Relaxed structures from a DFT study of a vacancy of O next to interstitial H in Ga2O3 (C2/m)

They can include metastable forms and reference structures, such as a clean host or a free molecule. Learned potentials proposed many of the starting structures, and made any amorphous part.

A periodic cell (Ga68HO101, charge +1), relaxed in HSE06:
170
Lattice="-3.3507 -4.5598 -11.2842 -1.3888 -12.1593 5.641 -10.8679 6.0797 -5.6454" pbc="T T T"
Ga -13.522 -1.516 -15.265
Ga -13.52 1.519 -15.27
O -13.07 -4.557 -13.486
O -13.066 -1.519 -13.49
O -13.063 1.519 -13.495
Ga -10.175 -3.037 -12.941
Ga -10.175 0.002 -12.949
O -9.187 -1.517 -12.654
O -9.188 -4.557 -12.65
Ga -13.414 -6.072 -12.319
Ga -13.405 -3.037 -12.331
Ga -13.401 0 -12.336
O -5.389 -4.564 -11.652
O -11.519 -6.077 -11.639
O -11.515 -3.042 -11.643
O -11.514 -0.001 -11.649
O -13.572 -7.6 -10.919
O -7.443 -6.084 -10.943
O -13.573 -4.559 -10.922
O -7.443 -3.046 -10.917
O -13.565 -1.521 -10.926
Ga -5.549 -6.083 -10.259
Ga -11.671 -10.637 -10.248
Ga -11.682 -7.596 -10.245
Ga -11.681 -4.56 -10.241
Ga -5.559 -3.048 -10.24
Ga -11.676 -1.522 -10.24
Ga -11.681 1.513 -10.241
O -9.764 -7.592 -9.909
O -3.644 -6.078 -9.912
O -9.764 -4.57 -9.898
O -9.764 -1.529 -9.9
O -9.773 1.508 -9.913
Ga -8.779 -9.115 -9.616
Ga -8.766 -6.082 -9.638
Ga -8.777 -3.049 -9.611
Ga -8.779 -0.007 -9.625
O -12.015 -12.151 -9.085
O -12.011 -9.116 -9.088
O -5.923 -7.589 -9.086
O -12.023 -6.079 -9.08
O -5.922 -4.575 -9.084
O -12.017 -3.044 -9.081
O -5.905 -1.533 -9.072
O -12.022 -0.005 -9.081
O -12.004 3.04 -9.088
H -8.279 -6.085 -8.082
O -8.315 -12.178 -7.857
O -8.341 -9.118 -7.826
O -8.341 -3.042 -7.82
O -8.317 0.017 -7.85
Ga -5.442 -13.679 -7.303
Ga -5.442 -10.637 -7.305
Ga -11.559 -9.122 -7.317
Ga -5.43 -7.601 -7.323
Ga -11.571 -6.079 -7.313
Ga -5.43 -4.561 -7.321
Ga -11.562 -3.036 -7.312
Ga -5.441 -1.526 -7.299
Ga -11.568 0.001 -7.305
Ga -11.565 3.04 -7.307
O -10.54 -7.588 -7.058
O -10.542 -4.57 -7.054
O -4.456 -12.157 -7.013
O -10.568 -10.638 -7.013
O -4.456 -9.116 -7.011
O -4.451 -6.08 -7.015
O -4.454 -3.046 -7.011
O -10.573 -1.519 -7.008
O -10.577 1.52 -7.015
O -10.573 4.561 -7.026
Ga -8.667 -13.696 -6.69
Ga -8.659 -10.687 -6.698
Ga -2.532 -3.041 -6.693
Ga -8.663 -1.473 -6.691
Ga -8.668 1.532 -6.675
Ga -8.717 -7.739 -6.542
Ga -8.719 -4.419 -6.537
O -6.823 -7.56 -6.063
O -6.823 -4.598 -6.061
O -6.781 -13.684 -6.003
O -6.785 -10.63 -6.001
O -12.893 -9.112 -6.018
O -12.897 -6.08 -6.016
O -6.786 -1.53 -5.997
O -6.78 1.52 -5.996
O -8.858 -6.079 -5.381
O -8.827 -12.165 -5.283
O -2.694 -4.556 -5.283
O -2.696 -1.522 -5.283
O -8.832 0.007 -5.275
O -8.829 3.046 -5.275
O -8.836 -9.149 -5.231
O -8.839 -3.008 -5.227
Ga -6.944 -12.177 -4.588
Ga -6.931 -9.155 -4.563
Ga -13.069 -7.602 -4.606
Ga -6.916 -6.08 -4.632
Ga -6.93 -3.006 -4.561
Ga -6.941 0.016 -4.584
Ga -6.941 3.045 -4.592
O -5.038 -15.205 -4.269
O -5.036 -12.163 -4.271
O -5.032 -9.117 -4.281
O -11.141 -7.602 -4.306
O -5.023 -6.081 -4.292
O -11.143 -4.553 -4.305
O -5.03 -3.045 -4.283
O -11.17 -1.503 -4.269
O -5.031 -0.001 -4.271
O -11.168 1.529 -4.267
Ga -4.049 -13.684 -3.98
Ga -4.047 -10.644 -3.981
Ga -4.034 -7.601 -3.984
Ga -10.177 -6.076 -3.991
Ga -4.034 -4.562 -3.986
Ga -4.04 -1.52 -3.988
Ga -10.177 0.013 -3.976
Ga -10.202 -9.134 -3.944
Ga -10.207 -3.019 -3.941
O -7.285 -7.593 -3.472
O -7.285 -4.568 -3.472
O -7.282 -10.658 -3.425
O -7.283 -1.504 -3.424
O -7.284 1.528 -3.431
O -3.588 -13.681 -2.207
O -3.592 -10.642 -2.208
O -9.708 -9.114 -2.192
O -3.587 -7.601 -2.21
O -9.706 -6.074 -2.225
O -3.587 -4.563 -2.211
O -9.713 -3.033 -2.19
O -3.585 -1.526 -2.215
O -3.582 1.513 -2.208
Ga -6.834 -7.599 -1.682
Ga -6.834 -4.564 -1.681
Ga -6.826 -10.646 -1.648
Ga -6.825 -1.515 -1.648
O -5.842 -12.168 -1.367
O -5.844 -9.117 -1.391
O -5.844 -6.081 -1.394
O -11.964 -4.558 -1.385
O -5.846 -3.045 -1.39
Ga -3.929 -12.162 -1.051
Ga -3.928 -9.121 -1.053
Ga -3.932 -6.082 -1.052
Ga -3.931 -3.045 -1.058
Ga -3.926 -0.006 -1.057
Ga -10.054 -7.589 -1.043
Ga -10.056 -4.558 -1.043
O -2.03 -9.128 -0.371
O -8.165 -7.593 -0.373
O -2.043 -6.079 -0.363
O -8.165 -4.559 -0.372
O -2.04 -3.041 -0.367
O -4.089 -10.641 0.358
O -4.09 -7.605 0.354
O -10.217 -6.076 0.353
O -4.097 -4.559 0.36
Ga -2.204 -10.636 1.039
Ga -2.211 -7.592 1.045
Ga -2.21 -4.558 1.041
O -6.418 -9.122 1.364
O -6.41 -6.077 1.373
Ga -5.43 -10.641 1.658
Ga -5.431 -7.604 1.652
O -2.524 -12.159 2.195
O -2.53 -9.119 2.2
O -2.559 -6.073 2.207
Ga -2.085 -12.158 3.975

A periodic cell (Ga68HO101, charge +2, net moment 1 μB), relaxed in HSE06:
170
Lattice="-3.3507 -4.5598 -11.2842 -1.3888 -12.1593 5.641 -10.8679 6.0797 -5.6454" pbc="T T T"
Ga -13.516 -1.517 -15.263
Ga -13.506 1.517 -15.266
O -13.077 -4.554 -13.477
O -13.056 -1.521 -13.488
O -13.053 1.518 -13.492
Ga -10.214 -3.013 -12.956
Ga -10.178 0.006 -12.948
O -9.198 -1.523 -12.649
O -9.241 -4.559 -12.499
Ga -13.436 -6.074 -12.323
Ga -13.431 -3.027 -12.337
Ga -13.4 0.001 -12.335
O -5.367 -4.561 -11.662
O -11.525 -6.059 -11.626
O -11.526 -3.059 -11.632
O -11.512 -0.009 -11.643
H -9.482 -4.566 -11.094
O -7.428 -6.075 -10.957
O -13.565 -7.588 -10.914
O -13.619 -4.56 -10.917
O -7.431 -3.051 -10.924
O -13.565 -1.532 -10.924
Ga -5.528 -6.085 -10.268
Ga -11.666 -10.634 -10.244
Ga -11.668 -7.591 -10.243
Ga -11.799 -4.557 -10.234
Ga -5.538 -3.049 -10.246
Ga -11.672 -1.518 -10.242
Ga -11.687 1.516 -10.236
O -9.669 -4.559 -10.064
O -9.733 -7.574 -9.886
O -3.637 -6.077 -9.908
O -9.75 -1.527 -9.894
O -9.781 1.517 -9.908
Ga -8.771 -9.125 -9.61
Ga -8.69 -2.976 -9.571
Ga -8.783 0.013 -9.619
Ga -8.637 -6.143 -9.545
O -12.014 -12.15 -9.084
O -11.997 -9.106 -9.088
O -5.953 -7.577 -9.089
O -11.988 -6.065 -9.08
O -5.932 -4.579 -9.091
O -11.98 -3.054 -9.082
O -5.927 -1.547 -9.073
O -12.017 -0.01 -9.079
O -12.009 3.044 -9.084
O -8.32 -12.187 -7.86
O -8.34 -9.126 -7.818
O -8.335 -3.044 -7.799
O -8.318 0.018 -7.844
Ga -5.447 -13.678 -7.306
Ga -5.458 -10.634 -7.306
Ga -11.56 -9.124 -7.313
Ga -5.444 -7.594 -7.327
Ga -11.561 -6.081 -7.302
Ga -5.428 -4.562 -7.327
Ga -11.555 -3.037 -7.302
Ga -5.443 -1.529 -7.302
Ga -11.569 0.002 -7.302
Ga -11.56 3.041 -7.306
O -10.536 -7.59 -7.054
O -10.509 -4.574 -7.113
O -4.469 -12.154 -7.015
O -10.569 -10.639 -7.009
O -4.472 -9.111 -7.017
O -4.449 -6.082 -7.022
O -4.452 -3.047 -7.016
O -10.571 -1.52 -7.006
O -10.576 1.52 -7.011
O -10.561 4.559 -7.023
Ga -8.673 -13.697 -6.696
Ga -8.662 -10.698 -6.699
Ga -2.529 -3.041 -6.696
Ga -8.67 -1.458 -6.67
Ga -8.671 1.537 -6.673
Ga -8.726 -7.763 -6.518
Ga -8.721 -4.412 -6.497
O -6.837 -7.547 -6.072
O -6.824 -4.6 -6.066
O -6.786 -13.694 -6.007
O -6.794 -10.635 -5.996
O -12.893 -9.11 -6.014
O -12.891 -6.076 -6.018
O -6.787 -1.529 -5.993
O -6.78 1.516 -5.991
O -8.864 -6.076 -5.387
O -8.835 -12.172 -5.283
O -2.693 -4.559 -5.284
O -2.693 -1.519 -5.286
O -8.837 0.01 -5.268
O -8.824 3.044 -5.272
O -8.841 -9.158 -5.217
O -8.839 -2.998 -5.216
Ga -6.958 -12.186 -4.588
Ga -6.946 -9.163 -4.551
Ga -13.068 -7.601 -4.604
Ga -6.912 -6.084 -4.633
Ga -6.923 -3.007 -4.562
Ga -6.94 0.017 -4.601
Ga -6.938 3.051 -4.597
O -5.03 -15.209 -4.267
O -5.055 -12.18 -4.268
O -5.051 -9.112 -4.284
O -11.14 -7.595 -4.303
O -5.023 -6.083 -4.296
O -11.135 -4.548 -4.326
O -5.028 -3.048 -4.286
O -11.175 -1.499 -4.264
O -11.176 1.535 -4.259
O -5.039 -0.003 -4.243
Ga -4.044 -13.686 -3.979
Ga -4.099 -10.649 -3.973
Ga -4.039 -7.604 -3.985
Ga -10.176 -6.072 -3.985
Ga -4.033 -4.566 -3.989
Ga -4.04 -1.523 -4.002
Ga -10.186 0.018 -3.969
Ga -10.209 -9.127 -3.933
Ga -10.213 -3.013 -3.932
O -7.294 -7.593 -3.474
O -7.284 -4.567 -3.475
O -7.287 -10.669 -3.42
O -7.276 -1.495 -3.426
O -7.281 1.52 -3.434
O -3.579 -13.68 -2.209
O -3.594 -10.645 -2.215
O -9.702 -9.112 -2.187
O -3.581 -7.608 -2.215
O -9.701 -6.066 -2.222
O -3.59 -4.565 -2.213
O -9.702 -3.025 -2.186
O -3.611 -1.526 -2.219
O -3.612 1.503 -2.211
Ga -6.834 -7.604 -1.685
Ga -6.831 -4.576 -1.685
Ga -6.859 -1.545 -1.661
Ga -6.828 -10.652 -1.645
O -5.844 -12.173 -1.359
O -5.844 -9.123 -1.395
O -5.84 -6.089 -1.398
O -11.951 -4.547 -1.388
O -5.854 -3.047 -1.385
Ga -3.927 -12.164 -1.054
Ga -3.928 -9.124 -1.057
Ga -3.929 -6.088 -1.057
Ga -3.933 -3.054 -1.06
Ga -3.868 -0.012 -1.077
Ga -10.045 -7.586 -1.041
Ga -10.047 -4.552 -1.036
O -2.027 -9.136 -0.374
O -8.161 -7.591 -0.371
O -2.045 -6.08 -0.363
O -8.154 -4.545 -0.366
O -2.038 -3.038 -0.369
O -4.088 -7.611 0.349
O -4.088 -10.645 0.353
O -10.208 -6.069 0.354
O -4.098 -4.557 0.355
Ga -2.203 -10.636 1.037
Ga -2.215 -7.59 1.047
Ga -2.216 -4.558 1.039
O -6.419 -9.123 1.362
O -6.406 -6.078 1.373
Ga -5.432 -10.641 1.644
Ga -5.429 -7.607 1.646
O -2.52 -12.156 2.195
O -2.534 -9.123 2.197
O -2.572 -6.07 2.205
Ga -2.053 -12.155 3.968

A periodic cell (Ga68HO101, charge +3), relaxed in HSE06:
170
Lattice="-3.3507 -4.5598 -11.2842 -1.3888 -12.1593 5.641 -10.8679 6.0797 -5.6454" pbc="T T T"
Ga -13.519 1.527 -15.253
O -13.041 -4.55 -13.491
O -13.011 -1.49 -13.494
O -13.057 1.563 -13.454
Ga -10.168 -3.057 -12.957
Ga -10.304 -0.064 -12.998
O -9.181 -4.571 -12.666
O -9.227 -1.502 -12.66
Ga -13.397 -6.071 -12.343
Ga -13.368 -3.034 -12.338
Ga -13.414 0 -12.337
O -11.502 -6.101 -11.649
O -5.406 -4.55 -11.621
O -11.502 -3.042 -11.644
O -11.538 0.047 -11.613
O -13.569 -7.617 -10.925
O -7.444 -6.102 -10.935
O -13.545 -4.572 -10.925
O -7.459 -3.026 -10.928
O -13.549 -1.5 -10.927
Ga -11.696 -7.597 -10.316
Ga -5.558 -6.08 -10.241
Ga -11.674 -4.596 -10.221
Ga -5.574 -3.04 -10.229
Ga -11.678 -1.593 -10.227
Ga -11.767 1.37 -10.07
O -9.78 1.538 -10.099
O -9.785 -10.631 -9.857
O -3.64 -6.072 -9.893
O -9.765 -4.585 -9.908
O -9.774 -1.521 -9.913
Ga -8.696 -9.146 -9.79
O -9.767 -7.647 -9.848
Ga -8.766 -6.095 -9.614
Ga -8.789 -3.055 -9.62
Ga -8.771 -0.019 -9.618
O -11.916 3.034 -9.169
O -12.028 -12.148 -9.124
O -11.956 -9.144 -9.141
O -5.916 -7.609 -9.083
O -12.015 -6.131 -9.076
O -5.943 -4.572 -9.092
O -12.021 -3.081 -9.069
O -5.936 -1.514 -9.085
O -12.036 -0.095 -9.01
O -8.693 -9.169 -7.88
Ga -10.669 -9.08 -7.912
O -8.35 0.009 -7.858
O -8.371 -12.152 -7.836
O -8.327 -6.09 -7.831
O -8.332 -3.047 -7.845
Ga -5.447 -13.65 -7.287
Ga -5.368 -10.615 -7.317
Ga -5.413 -7.591 -7.315
Ga -11.608 -6.125 -7.292
Ga -5.527 -4.589 -7.323
Ga -11.576 -3.078 -7.29
Ga -5.508 -1.491 -7.314
Ga -11.548 3.042 -7.319
Ga -11.537 -0.042 -7.235
O -10.573 1.51 -7.091
O -4.435 -12.147 -7.005
O -4.402 -9.09 -7.025
O -4.451 -6.055 -7.016
O -10.605 -4.606 -6.998
O -4.576 -3.045 -7.023
O -10.574 -1.565 -6.996
O -10.592 4.575 -7.049
O -10.694 -10.658 -6.867
O -10.583 -7.599 -6.901
Ga -8.691 -13.695 -6.688
Ga -8.698 -4.55 -6.687
Ga -2.758 -3.037 -6.743
Ga -8.679 -1.528 -6.684
Ga -8.66 1.519 -6.683
Ga -8.538 -10.702 -6.627
Ga -8.653 -7.524 -6.591
O -6.793 -13.656 -5.994
O -6.732 -10.607 -6.027
O -6.783 -7.636 -6.036
O -12.927 -6.123 -5.967
O -6.814 -4.581 -5.994
O -6.811 -1.509 -6.001
O -6.77 1.522 -6.023
H -10.933 -10.564 -5.861
O -8.829 -12.13 -5.276
O -8.832 -9.138 -5.285
O -2.645 -4.475 -5.278
O -8.848 -3.046 -5.276
O -2.629 -1.624 -5.276
O -8.835 0.012 -5.294
O -8.826 3.048 -5.306
O -8.833 -6.081 -5.243
Ga -6.907 -12.179 -4.574
Ga -6.903 -9.12 -4.58
Ga -6.931 -6.064 -4.581
Ga -6.966 -3.035 -4.597
Ga -6.942 -0.004 -4.598
Ga -6.93 3.024 -4.625
Ga -13.105 -7.44 -4.446
O -5.001 -9.129 -4.28
O -11.2 -7.58 -4.283
O -5.01 -6.081 -4.294
O -11.191 -4.538 -4.259
O -5.038 -3.035 -4.297
O -11.175 -1.49 -4.256
O -5.015 -0.013 -4.297
O -11.129 1.536 -4.284
O -5.047 -15.201 -4.228
O -5.008 -12.173 -4.25
Ga -4.026 -13.695 -3.971
Ga -4.014 -10.65 -3.98
Ga -10.176 -9.076 -3.983
Ga -4.026 -7.606 -3.987
Ga -10.199 -6.05 -3.977
Ga -4.064 -4.547 -3.997
Ga -10.192 -3.016 -3.981
Ga -4.044 -1.529 -3.993
Ga -10.151 0.009 -3.976
Ga -10.145 3.057 -3.984
O -7.274 1.519 -3.45
O -7.255 -10.646 -3.447
O -7.254 -7.597 -3.449
O -7.267 -4.555 -3.442
O -7.281 -1.521 -3.439
O -3.577 -13.729 -2.171
O -3.56 -10.655 -2.201
O -9.744 -9.124 -2.227
O -3.571 -7.609 -2.213
O -9.736 -6.078 -2.212
O -3.535 -4.554 -2.246
O -9.715 -3.028 -2.213
O -3.544 -1.515 -2.231
O -3.608 1.526 -2.202
Ga -6.801 -10.643 -1.665
Ga -6.795 -7.596 -1.672
Ga -6.808 -4.558 -1.682
Ga -6.812 -1.531 -1.671
O -5.828 -12.183 -1.374
O -5.821 -9.121 -1.379
O -5.815 -6.071 -1.355
O -5.815 -3.046 -1.359
O -11.975 -4.527 -1.349
Ga -3.917 -12.159 -1.056
Ga -10.068 -7.597 -1.063
Ga -3.891 -6.088 -1.092
Ga -10.067 -4.546 -1.073
Ga -3.895 -3.025 -1.087
Ga -3.93 0 -1.05
Ga -3.919 -9.123 -1.05
O -8.161 -7.595 -0.394
O -8.163 -4.566 -0.406
O -2.014 -3.032 -0.382
O -2.05 -9.117 -0.348
O -2.028 -6.08 -0.341
O -4.022 -4.557 0.292
O -4.09 -10.654 0.364
O -4.092 -7.58 0.363
O -10.236 -6.077 0.351
Ga -8.349 -6.098 0.944
Ga -2.151 -4.546 1.035
Ga -2.226 -10.568 1.068
Ga -2.219 -7.566 1.069
O -6.418 -9.12 1.363
Ga -5.436 -10.644 1.661
Ga -5.428 -7.612 1.656
O -2.575 -9.071 2.228
O -2.58 -6.029 2.222
O -2.599 -12.067 2.278
Ga -2.089 -12.122 4.046

A periodic cell (Ga68HO101, charge +2, net moment 1 μB), relaxed in HSE06:
170
Lattice="-3.3507 -4.5598 -11.2842 -1.3888 -12.1593 5.641 -10.8679 6.0797 -5.6454" pbc="T T T"
Ga -13.524 1.519 -15.259
O -13.054 -4.552 -13.492
O -13.038 -1.509 -13.494
O -13.055 1.53 -13.474
Ga -10.17 -3.046 -12.953
Ga -10.258 -0.025 -12.979
O -9.184 -4.565 -12.666
O -9.211 -1.505 -12.662
Ga -13.401 -6.073 -12.345
Ga -13.384 -3.038 -12.334
Ga -13.427 -0.009 -12.344
O -11.511 -6.089 -11.658
O -5.399 -4.558 -11.636
O -11.507 -3.038 -11.646
O -11.538 0.02 -11.627
O -13.566 -7.614 -10.929
O -7.442 -6.093 -10.935
O -13.555 -4.566 -10.928
O -7.45 -3.036 -10.931
O -13.562 -1.512 -10.928
Ga -11.687 -7.587 -10.307
Ga -5.562 -6.082 -10.238
Ga -11.678 -4.571 -10.232
Ga -5.562 -3.045 -10.236
Ga -11.674 -1.547 -10.241
Ga -11.836 1.466 -10.174
O -9.695 1.53 -10.079
O -9.768 -7.615 -9.895
O -3.648 -6.08 -9.9
O -9.769 -4.576 -9.916
O -9.758 -1.52 -9.913
Ga -8.741 -9.132 -9.771
Ga -8.771 -6.085 -9.624
Ga -8.784 -3.059 -9.627
Ga -8.708 -0.066 -9.59
O -12.016 -12.145 -9.11
O -11.934 -9.134 -9.136
O -5.929 -7.617 -9.085
O -12.017 -6.106 -9.089
O -5.923 -4.567 -9.088
O -12.015 -3.049 -9.081
O -5.921 -1.522 -9.082
O -12.001 -0.024 -9.058
O -11.966 3.037 -9.108
O -8.344 -12.167 -7.85
O -8.721 -9.15 -7.879
O -8.332 -3.038 -7.852
Ga -10.766 -9.118 -7.787
O -8.321 -6.079 -7.846
O -8.328 0.011 -7.835
Ga -5.443 -13.666 -7.303
Ga -5.391 -10.629 -7.324
Ga -5.425 -7.599 -7.321
Ga -11.612 -6.1 -7.306
Ga -5.482 -4.569 -7.315
Ga -11.57 -3.056 -7.302
Ga -5.469 -1.511 -7.308
Ga -11.546 -0.015 -7.276
Ga -11.55 3.043 -7.296
O -10.557 1.518 -7.073
O -4.441 -12.155 -7.014
O -4.423 -9.105 -7.027
O -4.461 -6.072 -7.025
O -10.598 -4.585 -7.016
O -4.5 -3.043 -7.025
O -10.574 -1.537 -7.012
O -10.581 4.571 -7.024
O -10.578 -7.563 -6.91
O -10.627 -10.687 -6.839
Ga -8.678 -13.705 -6.7
Ga -8.688 -4.546 -6.699
Ga -2.632 -3.041 -6.719
Ga -8.675 -1.527 -6.677
Ga -8.66 1.523 -6.659
Ga -8.592 -10.712 -6.648
Ga -8.654 -7.525 -6.623
O -6.783 -13.671 -6.004
O -6.762 -10.614 -6.044
O -6.792 -7.635 -6.044
O -12.925 -6.096 -5.984
O -6.802 -4.568 -6.005
O -6.797 -1.515 -6.006
O -6.771 1.524 -6.013
H -10.934 -10.614 -5.475
O -8.808 -12.161 -5.275
O -8.82 -9.126 -5.287
O -8.832 -6.07 -5.259
O -2.749 -4.549 -5.284
O -8.848 -3.038 -5.283
O -2.672 -1.57 -5.278
O -8.833 0.009 -5.285
O -8.826 3.048 -5.288
Ga -6.907 -12.184 -4.585
Ga -6.914 -9.126 -4.599
Ga -6.952 -6.069 -4.588
Ga -6.967 -3.031 -4.602
Ga -6.941 -0.001 -4.594
Ga -6.931 3.031 -4.607
Ga -13.092 -7.517 -4.519
O -5.038 -15.201 -4.252
O -5.013 -12.17 -4.268
O -5.017 -9.132 -4.285
O -11.173 -7.585 -4.263
O -5.05 -6.102 -4.284
O -11.181 -4.537 -4.272
O -5.057 -3.031 -4.283
O -11.173 -1.495 -4.267
O -5.028 -0.008 -4.287
O -11.143 1.53 -4.288
Ga -4.028 -13.692 -3.976
Ga -4.023 -10.648 -3.983
Ga -10.108 -9.037 -3.958
Ga -4.038 -7.61 -3.992
Ga -10.193 -6.045 -3.978
Ga -4.113 -4.562 -3.985
Ga -10.189 -3.018 -3.985
Ga -4.051 -1.526 -3.99
Ga -10.16 0.009 -3.978
Ga -10.159 3.049 -3.981
O -7.27 -10.65 -3.455
O -7.288 -7.608 -3.454
O -7.283 -4.554 -3.447
O -7.294 -1.517 -3.441
O -7.279 1.522 -3.445
O -3.569 -13.7 -2.19
O -3.569 -10.648 -2.208
O -9.723 -9.124 -2.201
O -3.575 -7.607 -2.221
O -9.725 -6.076 -2.212
O -3.572 -4.561 -2.237
O -9.718 -3.03 -2.216
O -3.565 -1.52 -2.223
O -3.594 1.515 -2.211
Ga -6.816 -10.642 -1.671
Ga -6.813 -7.599 -1.68
Ga -6.819 -4.557 -1.685
Ga -6.818 -1.524 -1.673
O -5.835 -12.171 -1.381
O -5.831 -9.12 -1.39
O -5.83 -6.076 -1.373
O -11.972 -4.543 -1.368
O -5.827 -3.044 -1.37
Ga -3.926 -12.159 -1.054
Ga -3.923 -9.123 -1.056
Ga -3.907 -6.09 -1.086
Ga -10.065 -4.548 -1.069
Ga -3.908 -3.032 -1.081
Ga -3.928 -0.006 -1.053
Ga -10.065 -7.589 -1.047
O -2.046 -9.114 -0.36
O -8.165 -7.596 -0.387
O -2.031 -6.076 -0.363
O -8.165 -4.563 -0.403
O -2.027 -3.041 -0.37
O -4.05 -4.562 0.308
O -4.094 -10.643 0.356
O -4.091 -7.587 0.35
O -10.228 -6.074 0.355
Ga -2.214 -7.582 1.048
Ga -8.339 -6.096 0.96
Ga -2.171 -4.554 1.03
Ga -2.221 -10.601 1.053
O -6.416 -9.123 1.361
O -6.426 -6.085 1.391
Ga -5.424 -7.614 1.649
Ga -5.435 -10.647 1.654
O -2.567 -12.115 2.238
O -2.564 -9.091 2.21
O -2.577 -6.048 2.206
Ga -2.09 -12.14 4.011

A periodic cell (Ga68HO101, charge +3), relaxed in HSE06:
170
Lattice="-3.3507 -4.5598 -11.2842 -1.3888 -12.1593 5.641 -10.8679 6.0797 -5.6454" pbc="T T T"
Ga -13.486 1.515 -15.259
O -13.052 -4.563 -13.465
O -13.031 -1.533 -13.48
O -13.045 1.512 -13.484
Ga -10.315 -2.916 -13.007
Ga -10.176 0.033 -12.944
O -9.211 -1.512 -12.659
O -9.309 -4.524 -12.556
Ga -13.462 -6.067 -12.299
Ga -13.44 -3.031 -12.322
Ga -13.394 -0.005 -12.33
O -5.321 -4.572 -11.656
O -11.49 -6.074 -11.589
H -9.483 -4.438 -11.572
O -11.534 -3.053 -11.628
O -11.506 -0.009 -11.636
O -7.4 -6.055 -11.035
O -13.583 -7.585 -10.906
O -13.604 -4.573 -10.909
O -7.439 -3.093 -10.943
O -13.564 -1.533 -10.92
Ga -11.655 -10.64 -10.232
Ga -11.749 -7.632 -10.2
Ga -8.972 -6.198 -10.233
Ga -5.493 -6.091 -10.233
Ga -11.776 -4.555 -10.203
Ga -5.537 -3.056 -10.235
Ga -11.668 -1.518 -10.229
Ga -11.683 1.513 -10.227
O -9.724 -4.574 -10.027
O -3.614 -6.083 -9.896
O -9.744 -1.564 -9.891
O -9.779 1.5 -9.902
O -9.788 -7.659 -9.755
Ga -8.712 -9.167 -9.565
Ga -8.707 -3.044 -9.573
Ga -8.79 -0.016 -9.619
O -12.011 -12.151 -9.08
O -12.031 -9.133 -9.057
O -5.954 -7.573 -9.087
O -11.996 -6.083 -9.064
O -5.937 -4.592 -9.087
O -11.997 -3.052 -9.07
O -5.925 -1.557 -9.074
O -12.016 -0.013 -9.071
O -12.004 3.044 -9.074
O -8.315 -12.197 -7.851
O -8.311 -9.131 -7.78
O -8.337 -3.07 -7.792
O -8.316 0.012 -7.849
Ga -5.457 -13.679 -7.301
Ga -5.47 -10.633 -7.304
Ga -11.551 -9.117 -7.292
Ga -5.445 -7.596 -7.321
Ga -11.554 -6.087 -7.288
Ga -5.423 -4.564 -7.321
Ga -11.553 -3.042 -7.295
Ga -5.434 -1.532 -7.308
Ga -11.565 -0.001 -7.295
Ga -11.534 3.043 -7.302
O -10.506 -4.581 -7.1
O -4.478 -12.151 -7.014
O -10.555 -10.628 -6.999
O -4.474 -9.115 -7.016
O -10.513 -7.588 -7.039
O -4.446 -6.086 -7.021
O -4.448 -3.051 -7.005
O -10.57 -1.524 -6.999
O -10.571 1.516 -7.005
O -10.536 4.557 -7.02
Ga -8.683 -13.701 -6.686
Ga -8.653 -10.715 -6.681
Ga -2.519 -3.045 -6.695
Ga -8.67 -1.46 -6.686
Ga -8.667 1.533 -6.678
Ga -8.729 -7.797 -6.457
Ga -8.744 -4.383 -6.447
O -6.845 -7.527 -6.076
O -6.827 -4.591 -6.054
O -6.791 -13.712 -6
O -6.792 -10.645 -5.981
O -12.886 -9.108 -6.002
O -12.883 -6.078 -6.008
O -6.783 -1.532 -6.007
O -6.772 1.516 -6.002
O -8.86 -6.069 -5.379
O -8.837 -12.192 -5.281
O -2.686 -4.558 -5.281
O -2.684 -1.518 -5.29
O -8.837 0.011 -5.279
O -8.815 3.05 -5.276
O -8.832 -9.18 -5.181
O -8.842 -2.982 -5.192
Ga -6.958 -12.194 -4.584
Ga -13.062 -7.602 -4.596
Ga -6.906 -6.079 -4.617
Ga -6.911 -3.018 -4.591
Ga -6.938 0.027 -4.647
Ga -6.933 3.064 -4.617
Ga -6.936 -9.175 -4.524
O -5.03 -15.223 -4.259
O -5.056 -12.181 -4.266
O -5.042 -9.116 -4.284
O -11.132 -7.601 -4.297
O -5.019 -6.085 -4.296
O -11.128 -4.542 -4.31
O -5.029 -3.043 -4.266
O -11.178 -1.491 -4.247
O -5.052 0.002 -4.232
O -11.167 1.536 -4.247
Ga -4.066 -13.693 -3.967
Ga -4.092 -10.654 -3.968
Ga -4.034 -7.605 -3.98
Ga -10.178 -6.073 -3.977
Ga -4.033 -4.568 -4.004
Ga -4.041 -1.513 -4.033
Ga -10.173 0.019 -3.963
Ga -10.142 3.036 -3.972
Ga -10.216 -9.143 -3.915
Ga -10.217 -3.003 -3.906
O -7.28 -7.59 -3.467
O -7.291 -1.49 -3.476
O -7.309 1.527 -3.473
O -7.28 -10.682 -3.411
O -7.251 -4.546 -3.446
O -3.602 -1.508 -2.251
O -3.574 -13.685 -2.207
O -3.587 -10.647 -2.212
O -9.69 -9.115 -2.18
O -3.582 -7.603 -2.208
O -9.687 -6.062 -2.219
O -3.605 -4.564 -2.221
O -9.671 -3.005 -2.166
O -3.606 1.515 -2.226
Ga -6.817 -7.594 -1.679
Ga -6.81 -4.549 -1.65
Ga -6.976 -1.562 -1.733
Ga -6.811 -10.652 -1.643
O -5.836 -9.118 -1.393
O -5.834 -6.07 -1.379
O -11.933 -4.532 -1.387
O -5.836 -12.178 -1.349
O -5.869 -2.97 -1.275
Ga -3.916 -12.166 -1.054
Ga -3.92 -9.124 -1.056
Ga -3.872 -3.051 -1.117
Ga -3.747 0.01 -1.118
Ga -10.027 -7.586 -1.037
Ga -3.925 -6.091 -1.047
Ga -10.035 -4.554 -1.037
O -2.023 -9.134 -0.366
O -8.147 -7.584 -0.367
O -2.046 -6.067 -0.358
O -2.025 -3.024 -0.371
O -8.15 -4.536 -0.343
O -4.083 -10.648 0.353
O -4.085 -7.607 0.355
O -10.197 -6.065 0.355
O -4.096 -4.526 0.358
Ga -2.199 -10.634 1.042
Ga -2.204 -4.555 1.043
Ga -2.216 -7.588 1.056
O -6.422 -9.125 1.362
O -6.393 -6.082 1.395
Ga -5.433 -10.64 1.628
Ga -5.423 -7.618 1.655
O -2.51 -12.155 2.205
O -2.535 -9.122 2.201
O -2.588 -6.061 2.207
Ga -2.005 -12.152 3.966
